Relaxed surfaces of Ga2SbP (I-42d)

Miller indices refer to the conventional cell with roughly a = 5.9 Å, c = 11.6 Å. A slab's termination, or an adsorbate's site, needn't be the most stable one. Unless it was free, the lattice is the bulk crystal's, which may come from another functional.

A (001) slab (12 Ga, 6 P and 6 Sb atoms), relaxed in r2SCAN+rVV10:
24
Lattice="5.7734 0 0 0 5.7734 0 0 0 31.4558" pbc="T T F"
Sb 5.568 0.225 8.289
Ga 1.465 4.144 8.284
P 3.099 2.705 8.59
Ga 1.609 1.421 9.976
Ga 4.183 4.351 9.982
P 2.877 5.767 11.408
Sb 5.773 2.884 11.467
Ga 4.29 1.23 12.862
Ga 1.466 4.541 12.869
P 5.765 0 14.277
Sb 2.88 2.886 14.323
Ga 1.197 1.443 15.728
Ga 4.559 4.33 15.728
Sb 2.88 0.001 17.133
P 5.765 2.887 17.179
Ga 4.29 1.656 18.594
Ga 1.466 4.119 18.587
Sb 5.773 0.003 19.989
P 2.877 2.893 20.048
Ga 1.609 1.466 21.48
Ga 4.183 4.309 21.474
P 3.099 0.181 22.865
Sb 5.568 2.662 23.167
Ga 1.465 4.516 23.172

A (102) slab (24 Ga, 12 P and 12 Sb atoms), relaxed in r2SCAN+rVV10:
48
Lattice="5.7734 0 0 0 16.2617 0 0 0 24.7478" pbc="T T F"
Sb 0.118 16.251 6.907
Sb 0.052 12.104 6.958
P 0.108 4.16 7.148
P 0.028 8.137 7.201
Ga 4.702 2.22 7.601
Ga 4.798 6.111 7.753
Ga 4.494 14.225 7.76
Ga 4.596 9.994 7.9
Ga 1.322 8.283 9.182
Ga 1.52 12.14 9.191
Sb 2.757 2.012 9.286
Ga 1.134 4.081 9.284
P 2.778 14.171 9.344
Ga 1.326 16.061 9.292
Sb 2.772 6.114 9.366
P 2.787 10.139 9.402
Ga 4.222 14.336 11.246
P 5.688 16.215 11.241
Ga 4.458 1.984 11.313
P 5.681 4.028 11.332
Sb 5.699 12.165 11.304
Sb 5.696 8.112 11.412
Ga 4.254 5.926 11.547
Ga 4.023 10.143 11.464
Ga 1.367 4.153 13.201
Sb 2.809 1.966 13.336
Ga 1.136 16.197 13.284
P 2.794 6.051 13.416
Ga 1.572 8.094 13.435
Sb 2.812 14.175 13.444
P 2.802 10.125 13.507
Ga 1.335 12.004 13.502
P 5.674 16.201 15.346
Sb 5.658 3.965 15.382
P 5.665 12.169 15.403
Ga 4.02 5.997 15.464
Sb 5.644 8.066 15.462
Ga 4.213 10.279 15.456
Ga 4.209 1.796 15.566
Ga 4.407 14.201 15.557
Ga 1.709 0.085 16.848
Ga 1.911 3.967 16.995
Ga 1.607 12.115 16.987
Ga 1.816 7.858 17.147
P 2.915 1.941 17.547
P 2.995 5.919 17.599
Sb 3.005 10.089 17.841
Sb 2.938 14.236 17.79

A (211) slab (20 Ga, 10 P and 10 Sb atoms), relaxed in r2SCAN+rVV10 with the first 15 atoms held:
40
Lattice="7.0317 0 0 -0.0787 10.7751 0 0 0 26.653" pbc="T T F"
Ga 5.916 3.015 11.044
P 6.953 9.228 11.548
Ga 4.691 9.824 11.957
Sb 5.807 5.379 12.177
Ga 3.368 6.205 12.681
Sb 4.662 1.529 12.807
Ga 2.222 2.472 13.028
P 3.437 8.455 13.437
Ga 1.175 9.167 13.563
P 2.291 4.606 14.066
Ga 0.03 5.201 14.476
Sb 1.146 0.756 14.696
Ga 5.738 1.582 15.2
Sb 6.953 7.682 15.326
Ga 4.514 8.624 15.546
Sb 1.02 3.237 7.022
Sb 0.29 0.474 7.427
Ga 6.074 4.581 8.103
P 6.04 6.924 8.212
Ga 5.037 0.951 8.448
Ga 3.968 7.476 8.98
P 4.534 3.115 9.065
Ga 2.208 3.589 9.367
Sb 3.425 9.959 9.595
Ga 0.967 0.063 10.043
Sb 2.237 6.067 10.276
Ga 6.866 7.112 10.472
P 1.124 2.252 10.946
P 5.783 3.821 15.965
Ga 3.459 4.413 16.163
P 4.608 0.013 16.582
Ga 2.298 0.638 17.091
Sb 3.407 6.86 17.121
Ga 0.175 4.31 17.807
Ga 1.09 7.791 17.805
Sb 2.449 3.049 18.18
Ga 5.981 9.848 18.204
Ga 5.344 7.493 18.7
P 1.184 9.994 18.657
P 0.075 6.148 19.23

A (110) slab (12 Ga, 6 P and 6 Sb atoms), relaxed in r2SCAN+rVV10:
24
Lattice="7.0317 0 0 -2.2914 6.6479 0 0 0 24.7919" pbc="T T F"
Sb 1.353 6.594 6.935
P 5.896 3.29 7.153
Ga -0.898 5.521 7.684
Ga 3.829 2.427 7.819
Ga 0.03 2.653 9.113
P 2.283 3.386 9.302
Ga 2.179 5.78 9.345
Sb 6.932 0.062 9.427
Ga 3.375 2.428 11.218
P 3.434 0.05 11.301
Sb 5.837 3.37 11.366
Ga -1.11 5.989 11.612
Ga 2.405 5.989 13.18
Sb 2.321 3.37 13.426
P 6.95 0.05 13.491
Ga -0.141 2.428 13.574
Sb 3.417 0.062 15.365
Ga -1.336 5.78 15.446
P 5.799 3.386 15.489
Ga 3.546 2.653 15.679
Ga 0.313 2.427 16.973
Ga 2.618 5.521 17.108
P 2.38 3.29 17.639
Sb -2.163 6.594 17.857

A (211) slab (20 Ga, 10 P and 10 Sb atoms), relaxed in r2SCAN+rVV10 with the first 15 atoms held:
40
Lattice="7.0317 0 0 -0.0787 10.7751 0 0 0 26.37" pbc="T T F"
Sb 4.662 1.529 10.918
Ga 2.222 2.472 11.139
P 3.437 8.455 11.548
Ga 1.175 9.167 11.674
P 2.291 4.606 12.177
Ga 0.03 5.201 12.587
Sb 1.146 0.756 12.807
Ga 5.738 1.582 13.311
Sb 6.953 7.682 13.437
Ga 4.514 8.624 13.657
P 5.807 3.832 14.066
Ga 3.546 4.544 14.193
P 4.583 10.758 14.696
Ga 2.4 0.579 15.105
Sb 3.437 6.908 15.326
P 4.398 2.318 7.19
Sb 3.684 10.559 7.469
Ga 2.634 3.574 8.009
Sb 2.644 6.24 8.076
Ga 1.459 0.057 8.641
P 0.984 2.314 9.049
Ga 0.339 6.965 9.002
Ga 5.728 2.947 9.057
P -0.059 9.218 9.59
Ga 4.592 9.866 9.96
Sb 5.779 5.321 10.242
Ga 3.314 6.211 10.717
Ga 0.963 7.757 15.786
Sb 2.26 3.053 15.924
Ga 6.813 3.927 16.234
P 0.991 10.006 16.54
Ga 5.785 0.009 16.835
P 6.915 6.119 17.134
Ga 4.751 6.881 17.745
Ga 3.799 3.551 17.966
Sb 6.05 2.306 18.159
Ga 2.308 9.03 18.236
Ga 1.708 6.621 18.52
Sb 4.81 9.303 18.822
P 3.545 5.437 19.236

A (116) slab (24 Ga, 12 P and 12 Sb atoms), relaxed in r2SCAN+rVV10 with the first 16 atoms held:
48
Lattice="8.1648 0 0 0 13.5194 0 0 0 23.4212" pbc="T T F"
Sb 0 4.849 10.598
P 4.082 4.849 10.598
Sb 2.041 11.609 10.598
P 6.124 11.609 10.598
Ga 1.888 0.683 10.965
Ga 0.153 7.443 10.965
Ga 6.277 0.406 11.095
Ga 3.93 7.166 11.095
P 0 1.151 12.327
Sb 4.082 1.151 12.327
P 2.041 7.911 12.327
Sb 6.124 7.911 12.327
Ga 4.235 3.745 12.694
Ga 5.971 10.504 12.694
Ga 8.012 3.468 12.824
Ga 2.194 10.227 12.824
Sb 1.178 5.317 6.881
Sb 0.863 12.076 6.881
P 6.721 5.458 7.074
P 3.485 12.218 7.074
Ga 0.24 0.862 7.875
Ga 1.801 7.621 7.875
Ga 3.851 0.722 8.027
Ga 6.355 7.481 8.027
Sb 6.13 1.785 8.759
Sb 4.076 8.545 8.759
P 2.051 1.911 8.898
P 8.155 8.671 8.898
Ga 6.038 4.467 9.188
Ga 4.168 11.227 9.188
Ga 2.134 4.276 9.271
Ga 8.072 11.035 9.271
P 6.12 4.213 14.016
Sb 1.981 4.305 14.04
P 4.086 10.973 14.016
Sb 0.061 11.065 14.04
Ga 0.205 0.15 14.527
Ga 1.836 6.909 14.527
Ga 6.125 6.529 14.686
Ga 4.081 13.289 14.686
Ga 2.901 2.482 15.632
Ga 5.357 2.611 15.59
Ga 7.305 9.242 15.632
Ga 4.85 9.371 15.59
P 2.116 0.362 15.865
P 8.09 7.122 15.865
Sb 6.302 0.3 16.15
Sb 3.904 7.059 16.15

A (112) slab (16 Ga, 8 P and 8 Sb atoms), relaxed in r2SCAN+rVV10 with the first 12 atoms held:
32
Lattice="7.0317 0 0 0 8.1648 0 0 0 27.5757" pbc="T T F"
Sb 2.291 0 11.419
Sb 5.807 2.041 11.419
P 2.291 4.082 11.419
P 5.807 6.124 11.419
Ga 2.361 3.93 13.788
Ga 5.876 6.277 13.788
Ga 2.183 0.153 14.037
Ga 5.699 1.888 14.037
P 6.953 0 14.743
P 3.437 2.041 14.743
Sb 6.953 4.082 14.743
Sb 3.437 6.124 14.743
Sb 0.951 5.889 7.904
Ga 3.527 6.183 7.893
Ga 0.083 0.142 8.017
Ga 3.356 1.995 8.038
Sb 4.995 4.048 7.991
P 4.708 0.036 8.125
P 1.059 2.227 8.081
Ga 1.219 2.203 10.462
Ga 4.738 8.015 10.528
Ga 4.549 4.233 10.636
Ga 1.024 5.971 10.617
Ga 3.569 2.176 17.073
Ga 0.058 7.956 17.124
Ga 6.953 4.28 17.317
Ga 3.121 5.916 17.45
P 4.646 4.064 18.005
Sb 4.615 8.134 18.105
Sb 1.072 2.024 18.213
P 0.973 6.117 18.298
Ga 5.602 2.211 19.28
